Relaxed surfaces of B37N35 (Cm)

Miller indices refer to the conventional cell with roughly a = 26.1 Å, b = 15.1 Å, c = 3.7 Å, beta = 112.8°. A slab's termination, or an adsorbate's site, needn't be the most stable one. Unless it was free, the lattice is the bulk crystal's, which may come from another functional.

A (310) slab (74 B and 70 N atoms), relaxed in r2SCAN with the first 48 atoms held:
144
Lattice="3.7108 0 0 1.2934 25.5758 0 0 0 26.4319" pbc="T T F"
N 1.248 0.482 11.314
B 1.515 1.904 11.318
N 2.076 4.745 11.314
B 2.347 6.167 11.317
N 4.532 17.562 11.332
B 1.15 18.966 11.313
N 1.73 21.79 11.304
B 1.997 23.21 11.309
N 2.805 9.03 11.352
B 2.935 10.473 11.405
B 3.607 14.91 11.472
B 2.956 13.431 11.616
N 2.062 2.536 12.499
B 2.347 3.955 12.496
N 2.911 6.794 12.492
B 3.149 8.222 12.509
B 1.071 16.794 12.535
N 1.719 19.586 12.489
B 1.997 21.002 12.486
N 2.535 23.844 12.49
B 2.799 25.266 12.491
N 3.506 11.06 12.62
N 4.381 15.414 12.585
B 3.607 12.488 12.764
N 2.017 0.33 13.676
B 2.293 1.751 13.693
N 2.911 4.581 13.672
B 3.2 6 13.668
N 3.728 8.83 13.689
B 3.937 10.254 13.728
B 0.958 14.568 13.748
N 1.682 17.393 13.693
B 1.984 18.802 13.676
N 2.535 21.63 13.67
B 2.78 23.055 13.676
N 0.67 13.13 13.802
N 3.772 6.625 14.841
N 2.805 2.388 14.893
B 3.149 3.799 14.867
B 4.041 8.042 14.853
N 0.821 10.893 14.888
B 1.071 12.319 14.921
N 1.622 15.173 14.883
B 1.941 16.591 14.87
N 2.541 19.419 14.853
B 2.799 20.838 14.852
N 3.254 23.695 14.877
B 3.484 25.127 14.875
N 3.137 0.798 6.584
N 3.961 5.043 6.581
N 1.04 9.297 6.576
N 1.822 13.621 6.557
N 2.803 17.849 6.562
N 3.648 22.113 6.558
B 3.553 1.981 6.909
B 0.668 6.226 6.902
B 1.386 10.5 6.91
B 2.244 14.794 6.921
B 3.242 19.028 6.877
B 4.052 23.297 6.891
B 3.506 0.047 7.738
B 0.613 4.302 7.743
B 1.4 8.555 7.736
B 2.052 12.871 7.745
B 3.083 17.109 7.746
B 4.008 21.361 7.713
N 0.387 2.867 7.808
N 1.21 7.115 7.799
N 1.85 11.419 7.822
N 2.748 15.686 7.846
N 3.787 19.923 7.769
N 4.587 24.185 7.794
N 4.599 21.956 8.939
N 0.393 0.643 8.958
B 0.683 2.056 8.992
N 1.215 4.902 8.961
B 1.505 6.316 8.99
N 1.952 9.165 8.968
B 2.135 10.593 9.018
N 2.485 13.489 9.02
N 3.704 17.721 8.951
B 4.047 19.121 8.968
B 4.884 23.37 8.977
B 2.888 14.902 9.082
N 1.244 2.697 10.147
B 1.51 4.117 10.135
N 2.058 6.962 10.15
N 4.61 19.752 10.129
B 1.175 21.17 10.118
N 1.728 24.007 10.136
B 1.985 25.43 10.131
B 2.272 8.394 10.152
N 2.539 11.248 10.223
B 2.524 12.695 10.222
N 3.486 15.592 10.218
B 3.921 16.963 10.153
N 3.802 4.406 15.998
B 0.405 5.818 15.995
N 0.919 8.658 16.019
B 1.174 10.087 16.042
N 2.524 17.213 16.031
B 2.8 18.638 16.043
N 3.266 21.5 16.048
N 2.584 0.209 16.104
B 3.028 1.581 16.064
N 1.691 12.943 16.059
B 1.953 14.372 16.056
B 3.442 22.945 16.102
B 0.476 3.552 17.075
N 1.058 6.396 17.148
B 1.277 7.832 17.138
N 3.793 2.173 17.153
N 1.779 10.697 17.207
B 2.022 12.127 17.19
N 2.558 14.986 17.216
B 2.813 16.413 17.186
N 3.322 19.272 17.229
B 3.498 20.712 17.221
N 3.753 23.621 17.344
B 3.82 25.077 17.381
N 1.266 4.117 18.199
B 1.501 5.576 18.309
N 1.898 8.461 18.312
B 0.35 1.355 18.352
B 2.16 9.902 18.401
N 2.632 12.767 18.362
B 2.911 14.202 18.43
N 3.395 17.062 18.368
B 3.635 18.505 18.459
N 3.917 21.39 18.45
B 3.973 22.853 18.596
B 2.69 0.477 18.879
B 1.662 3.005 18.891
N 1.643 1.699 19.083
B 2.16 7.404 19.15
B 2.837 11.727 19.236
B 3.581 16.031 19.257
B 4.129 20.363 19.339
N 2.168 6.136 19.431
N 2.791 10.468 19.545
N 3.529 14.775 19.577
N 4.162 19.1 19.637
N 4.252 23.44 19.846
B 4.088 24.724 19.807

A (010) slab (74 B and 70 N atoms), relaxed in r2SCAN with the first 104 atoms held:
144
Lattice="3.7108 0 0 2.5867 24.0644 0 0 0 33.1608" pbc="T T F"
N 3.849 10.097 11.55
B 0.33 0.649 11.574
N 0.895 1.982 11.571
B 1.997 4.658 11.568
N 2.535 5.997 11.565
B 3.484 8.706 11.555
B 3.234 16.718 11.562
N 3.82 18.04 11.565
B 4.934 20.711 11.565
N 5.497 22.043 11.565
B 1.177 2.649 12.819
N 1.73 3.985 12.819
B 2.78 6.673 12.819
N 3.254 8.034 12.819
B 3.843 10.783 12.819
B 4.249 12.36 12.819
B 2.252 14.776 12.819
N 2.915 16.063 12.819
B 4.098 18.708 12.819
N 4.663 20.04 12.819
B 5.787 22.707 12.819
N 2.648 24.037 12.819
B 0.33 0.649 14.063
N 0.895 1.982 14.067
B 1.997 4.658 14.07
N 2.535 5.997 14.073
B 3.484 8.706 14.083
N 3.849 10.097 14.088
N 1.963 14.148 14.113
B 3.234 16.718 14.076
N 3.82 18.04 14.072
B 4.934 20.711 14.072
N 5.497 22.043 14.073
B 4.9 12.929 14.191
B 1.15 2.665 15.315
N 1.719 3.994 15.322
B 2.799 6.668 15.328
N 3.311 8.015 15.335
B 4.229 10.782 15.33
N 2.976 16.056 15.338
B 4.101 18.706 15.327
N 4.648 20.046 15.326
B 5.735 22.73 15.325
N 2.604 24.057 15.307
N 4.799 12.131 15.384
B 2.365 14.753 15.354
B 0.226 0.697 16.545
N 0.821 2.021 16.563
B 1.984 4.672 16.572
N 2.541 6.002 16.581
B 3.586 8.698 16.581
N 4.099 10.056 16.579
B 1.52 12.729 16.616
N 2.115 14.053 16.598
B 3.277 16.705 16.589
N 3.835 18.034 16.58
B 4.88 20.73 16.58
N 5.392 22.088 16.582
N 3.506 0.099 17.777
B 1.071 2.721 17.806
N 1.682 4.024 17.823
B 2.808 6.674 17.833
N 3.355 8.014 17.835
B 4.442 10.698 17.836
B 2.443 14.697 17.845
N 3.012 16.026 17.839
B 4.093 18.7 17.833
N 4.604 20.047 17.826
B 5.522 22.814 17.831
N 1.31 12.025 17.854
B 3.607 0.897 18.97
N 0.67 2.116 19.048
B 1.941 4.686 19.085
N 2.526 6.008 19.088
B 3.641 8.679 19.088
N 4.204 10.011 19.088
B 1.623 12.681 19.097
N 2.189 14.014 19.093
B 3.291 16.69 19.091
N 3.828 18.03 19.088
B 4.778 20.738 19.078
N 5.143 22.129 19.072
B 2.956 0.328 20.342
B 0.958 2.744 20.342
N 1.622 4.03 20.342
B 2.805 6.676 20.342
N 3.37 8.008 20.342
B 4.494 10.675 20.342
N 1.355 12.005 20.342
B 2.47 14.682 20.342
N 3.023 16.018 20.342
B 4.073 18.705 20.342
N 4.548 20.066 20.342
B 5.137 22.816 20.342
B 1.941 4.686 21.599
N 2.526 6.008 21.595
B 3.641 8.679 21.595
N 4.204 10.011 21.596
B 1.623 12.681 21.586
N 2.189 14.014 21.59
B 3.291 16.69 21.593
N 3.828 18.03 21.596
B 4.778 20.738 21.606
N 5.143 22.129 21.611
N 1.365 1.512 6.589
B 0.767 0.424 6.907
B 1.459 2.4 7.727
N 1.974 3.685 7.863
N 2.767 23.648 7.857
B 5.837 22.365 8.105
B 2.15 4.538 8.957
B 5.213 20.876 9.03
B 0.337 0.541 9.079
N 0.969 1.819 9.054
N 2.637 5.838 9.111
N 5.038 22.242 9.248
B 2.85 6.637 10.225
N 4.864 19.97 10.219
B 1.197 2.596 10.28
N 1.765 3.918 10.316
N 3.651 0.009 10.354
N 3.335 7.935 10.407
B 5.537 22.858 10.42
B 4.468 18.643 10.453
B 3.175 6.611 22.708
B 4.244 10.826 22.741
N 4.944 12.041 22.807
N 3.058 15.95 22.845
N 4.628 19.967 22.754
N 3.57 7.938 22.941
B 2.491 14.629 22.881
B 4.143 18.669 22.936
N 3.745 10.21 23.913
N 3.93 17.87 24.05
B 3.919 8.843 24.131
B 1.63 12.573 24.082
N 2.262 13.851 24.107
B 3.443 16.57 24.204
B 4.543 10.333 25.056
N 1.474 11.616 25.304
N 3.267 15.717 25.298
B 2.752 14.433 25.433
B 2.06 12.456 26.253
N 2.659 13.544 26.571

A (100) slab (37 B and 35 N atoms), relaxed in r2SCAN with the first 30 atoms held:
72
Lattice="3.7108 0 0 0 15.0458 0 0 0 25.2122" pbc="T T F"
B 3.065 1.257 10.379
B 3.108 3.77 10.366
B 3.122 6.272 10.351
B 3.122 8.774 10.351
B 3.108 11.276 10.366
B 3.065 13.789 10.379
N 3.65 1.253 11.701
N 3.665 3.761 11.695
N 3.659 6.269 11.691
N 3.659 8.777 11.691
N 3.665 11.284 11.695
N 3.65 13.792 11.701
B 0.218 0 12.369
B 0.221 2.508 12.367
B 0.213 5.014 12.361
B 0.193 7.523 12.366
B 0.213 10.032 12.361
B 0.221 12.537 12.367
N 0.783 0 13.701
N 0.768 2.507 13.707
N 0.724 5.007 13.708
N 0.668 7.523 13.727
N 0.724 10.039 13.708
N 0.768 12.539 13.707
B 1.054 1.254 14.372
B 1 3.761 14.391
B 0.898 6.259 14.399
B 0.898 8.787 14.399
B 1 11.285 14.391
B 1.054 13.792 14.372
B 1.695 2.506 7.037
N 1.924 1.333 7.7
N 1.971 3.682 7.676
N 1.956 6.234 7.691
N 1.869 13.826 7.737
N 2.082 8.759 7.768
N 2.031 11.303 7.794
B 2.245 5.059 8.304
B 2.26 7.474 8.289
B 2.278 10.031 8.297
B 2.193 12.586 8.325
B 2.173 15.003 8.339
B 2.29 2.509 8.523
N 2.76 0.03 9.718
N 2.831 4.988 9.683
N 2.843 7.51 9.705
N 2.849 10.028 9.716
N 2.792 12.546 9.736
N 2.832 2.513 9.772
N 1.59 1.265 15.73
N 1.59 13.782 15.731
N 1.516 3.766 15.768
N 1.398 6.275 15.756
N 1.399 8.769 15.757
N 1.516 11.28 15.77
B 1.846 0 16.362
B 1.821 2.51 16.413
B 1.71 5.063 16.382
B 1.711 9.983 16.382
B 1.821 12.536 16.412
B 1.684 7.523 16.492
N 2.365 0 17.698
N 2.37 2.562 17.828
N 2.294 5.251 17.786
N 2.295 9.795 17.787
N 2.371 12.485 17.829
B 2.372 6.783 18.01
B 2.373 8.264 18.012
B 2.432 3.929 18.074
B 2.433 11.117 18.075
B 2.613 1.163 18.509
B 2.612 13.882 18.508

A (110) slab (37 B and 35 N atoms), relaxed in r2SCAN with the first 30 atoms held:
72
Lattice="3.7108 0 0 1.2934 14.1904 0 0 0 25.8139" pbc="T T F"
N 2.076 0.576 10.661
N 2.911 2.939 10.66
N 3.728 5.301 10.681
N 0.821 7.687 10.692
N 1.682 10.053 10.685
N 2.526 12.406 10.664
B 2.347 0.48 12.08
B 3.2 2.838 12.076
B 4.041 5.198 12.084
B 1.15 7.571 12.091
B 1.984 9.94 12.09
B 2.808 12.306 12.081
N 2.911 1.61 12.787
N 3.772 3.965 12.78
N 0.895 6.33 12.787
N 1.719 8.702 12.79
N 2.541 11.071 12.787
N 3.355 13.443 12.79
B 3.149 1.528 14.212
B 4.041 3.879 14.194
B 1.177 6.235 14.2
B 1.997 8.601 14.203
B 2.799 10.972 14.203
B 3.586 13.358 14.217
N 2.805 0.318 14.938
N 3.728 2.663 14.901
N 0.895 5.007 14.904
N 1.73 7.367 14.908
N 2.535 9.738 14.911
N 3.311 12.118 14.91
B 2.79 8.946 7.033
B 1.651 0.49 7.821
B 1.856 9.988 7.848
B 2.459 3.121 7.855
B 3.139 5.454 7.931
B 3.8 8.019 7.909
B 2.341 12.676 7.873
N 2.164 1.818 8.392
N 2.031 11.343 8.427
N 3.628 6.654 8.516
N 1.005 8.978 8.539
N 2.902 4.241 8.611
N 2.325 13.802 8.715
B 2.372 1.787 9.912
B 2.034 11.267 9.921
B 3.183 4.169 10.023
B 3.973 6.55 9.97
B 1.16 8.906 9.982
B 2.699 13.67 10.068
B 0.306 2.584 16.31
B 1.208 4.885 16.337
B 2.058 7.253 16.342
B 2.843 9.64 16.343
B 3.552 12.007 16.327
B 3.067 0.228 16.353
N 3.671 1.335 17.018
N 0.941 3.643 17.01
N 1.802 6.006 17.011
N 2.642 8.384 17.003
N 3.344 10.796 17.038
N 4.045 13.205 17.041
B 0.444 1.55 18.302
B 4.183 12.76 18.351
B 1.322 3.482 18.488
B 2.159 5.873 18.506
B 3.048 8.261 18.478
B 3.713 10.688 18.524
N 1.86 4.628 19.036
N 2.758 7.016 18.996
N 3.688 9.385 18.99
N 1.14 2.209 19.151
N 4.133 11.859 19.257

A (110) slab (37 B and 35 N atoms), relaxed in r2SCAN with the first 30 atoms held:
72
Lattice="3.7108 0 0 1.2934 14.1904 0 0 0 25.8139" pbc="T T F"
N 2.076 0.576 10.661
N 2.911 2.939 10.66
N 3.728 5.301 10.681
N 0.821 7.687 10.692
N 1.682 10.053 10.685
N 2.526 12.406 10.664
B 2.347 0.48 12.08
B 3.2 2.838 12.076
B 4.041 5.198 12.084
B 1.15 7.571 12.091
B 1.984 9.94 12.09
B 2.808 12.306 12.081
N 2.911 1.61 12.787
N 3.772 3.965 12.78
N 0.895 6.33 12.787
N 1.719 8.702 12.79
N 2.541 11.071 12.787
N 3.355 13.443 12.79
B 3.149 1.528 14.212
B 4.041 3.879 14.194
B 1.177 6.235 14.2
B 1.997 8.601 14.203
B 2.799 10.972 14.203
B 3.586 13.358 14.217
N 2.805 0.318 14.938
N 3.728 2.663 14.901
N 0.895 5.007 14.904
N 1.73 7.367 14.908
N 2.535 9.738 14.911
N 3.311 12.118 14.91
B 2.775 8.949 7.076
B 1.631 0.522 7.825
B 2.452 3.156 7.845
B 3.118 5.425 7.894
B 3.794 7.988 7.916
B 1.824 10.01 7.854
B 2.319 12.691 7.858
N 2.147 1.838 8.389
N 1.997 11.356 8.429
N 3.633 6.635 8.507
N 0.986 8.978 8.536
N 2.902 4.243 8.63
N 2.333 13.807 8.713
B 2.366 1.793 9.908
B 2.022 11.274 9.924
B 3.185 4.168 10.027
B 3.976 6.541 9.961
B 1.154 8.905 9.989
B 2.704 13.671 10.066
B 0.331 2.579 16.305
B 1.24 4.876 16.325
B 2.028 7.258 16.346
B 3.512 12.02 16.336
B 3.067 0.23 16.353
B 2.764 9.661 16.362
N 3.683 1.334 17.019
N 0.993 3.627 16.998
N 1.827 5.996 16.996
N 2.522 8.418 17.036
N 4.03 13.213 17.043
N 3.238 10.829 17.061
B 0.457 1.554 18.302
B 4.102 12.793 18.366
B 1.419 3.46 18.46
B 2.234 5.843 18.464
B 2.799 8.318 18.546
B 3.463 10.763 18.58
N 2.138 4.543 18.951
N 2.674 7.028 19.034
N 1.173 2.208 19.142
N 3.159 9.526 19.122
N 3.947 11.922 19.289

A (100) slab (74 B and 70 N atoms), relaxed in r2SCAN with the first 60 atoms held:
144
Lattice="7.4217 0 0 0 15.0458 0 0 0 25.2122" pbc="T T F"
B 3.065 1.257 10.379
B 6.776 1.257 10.379
B 3.108 3.77 10.366
B 6.819 3.77 10.366
B 3.122 6.272 10.351
B 6.832 6.272 10.351
B 3.122 8.774 10.351
B 6.832 8.774 10.351
B 3.108 11.276 10.366
B 6.819 11.276 10.366
B 3.065 13.789 10.379
B 6.776 13.789 10.379
N 3.65 1.253 11.701
N 7.361 1.253 11.701
N 3.665 3.761 11.695
N 7.376 3.761 11.695
N 3.659 6.269 11.691
N 7.369 6.269 11.691
N 3.659 8.777 11.691
N 7.369 8.777 11.691
N 3.665 11.284 11.695
N 7.376 11.284 11.695
N 3.65 13.792 11.701
N 7.361 13.792 11.701
B 0.218 0 12.369
B 3.929 0 12.369
B 0.221 2.508 12.367
B 3.932 2.508 12.367
B 0.213 5.014 12.361
B 3.923 5.014 12.361
B 0.193 7.523 12.366
B 3.904 7.523 12.366
B 0.213 10.032 12.361
B 3.923 10.032 12.361
B 0.221 12.537 12.367
B 3.932 12.537 12.367
N 0.783 0 13.701
N 4.494 0 13.701
N 0.768 2.507 13.707
N 4.479 2.507 13.707
N 0.724 5.007 13.708
N 4.435 5.007 13.708
N 0.668 7.523 13.727
N 4.378 7.523 13.727
N 0.724 10.039 13.708
N 4.435 10.039 13.708
N 0.768 12.539 13.707
N 4.479 12.539 13.707
B 1.054 1.254 14.372
B 4.765 1.254 14.372
B 1 3.761 14.391
B 4.711 3.761 14.391
B 0.898 6.259 14.399
B 4.608 6.259 14.399
B 0.898 8.787 14.399
B 4.608 8.787 14.399
B 1 11.285 14.391
B 4.711 11.285 14.391
B 1.054 13.792 14.372
B 4.765 13.792 14.372
B 1.691 2.507 7.036
B 5.401 2.506 7.037
N 1.921 1.333 7.692
N 5.629 1.332 7.694
N 1.97 3.683 7.669
N 5.678 3.684 7.671
N 1.973 6.232 7.687
N 5.705 6.234 7.679
N 5.889 8.761 7.732
N 1.884 13.828 7.734
N 5.612 13.826 7.727
N 2.081 8.761 7.767
N 2.035 11.302 7.793
N 5.837 11.303 7.758
B 2.251 5.05 8.304
B 5.967 5.051 8.302
B 2.263 7.475 8.285
B 6.014 7.475 8.27
B 2.279 10.03 8.302
B 6.063 10.031 8.276
B 2.198 12.586 8.32
B 5.944 12.585 8.306
B 2.179 15.012 8.34
B 5.894 15.01 8.338
B 2.29 2.51 8.521
B 5.997 2.51 8.523
N 2.761 0.029 9.707
N 6.471 0.029 9.707
N 2.832 4.99 9.674
N 6.542 4.99 9.674
N 2.846 7.512 9.695
N 6.561 7.511 9.694
N 2.853 10.028 9.709
N 6.576 10.028 9.706
N 2.795 12.544 9.725
N 6.509 12.544 9.724
N 2.835 2.513 9.763
N 6.545 2.513 9.764
N 1.408 6.28 15.735
N 1.398 8.757 15.748
N 5.072 8.764 15.74
N 1.453 1.267 15.778
N 5.252 1.27 15.753
N 1.423 3.788 15.784
N 5.168 3.798 15.776
N 4.994 6.285 15.769
N 5.184 11.249 15.767
N 1.411 11.256 15.787
N 1.45 13.781 15.778
N 5.253 13.777 15.751
B 1.659 5.059 16.436
B 1.769 7.52 16.363
B 1.65 2.536 16.474
B 5.305 2.536 16.489
B 5.179 5.069 16.481
B 4.984 7.54 16.474
B 1.643 9.985 16.453
B 5.206 9.977 16.487
B 1.642 12.507 16.477
B 5.303 12.501 16.486
B 1.655 15.044 16.47
B 5.332 15.041 16.474
N 2.248 0.001 17.801
N 2.259 2.609 17.797
N 2.251 5.256 17.772
N 2.246 9.805 17.771
N 2.246 12.44 17.8
N 5.17 2.596 17.943
N 5.124 9.77 17.938
N 5.153 12.428 17.935
N 5.161 15.037 17.922
N 5.179 5.249 17.96
B 2.378 6.742 18.002
B 2.601 8.324 17.992
B 4.757 8.249 18.15
B 2.835 1.299 18.227
B 2.835 3.936 18.225
B 2.823 11.105 18.226
B 2.829 13.737 18.229
B 4.551 1.287 18.328
B 5.068 6.675 18.279
B 4.537 11.088 18.342
B 4.547 13.729 18.326
B 4.561 3.909 18.353
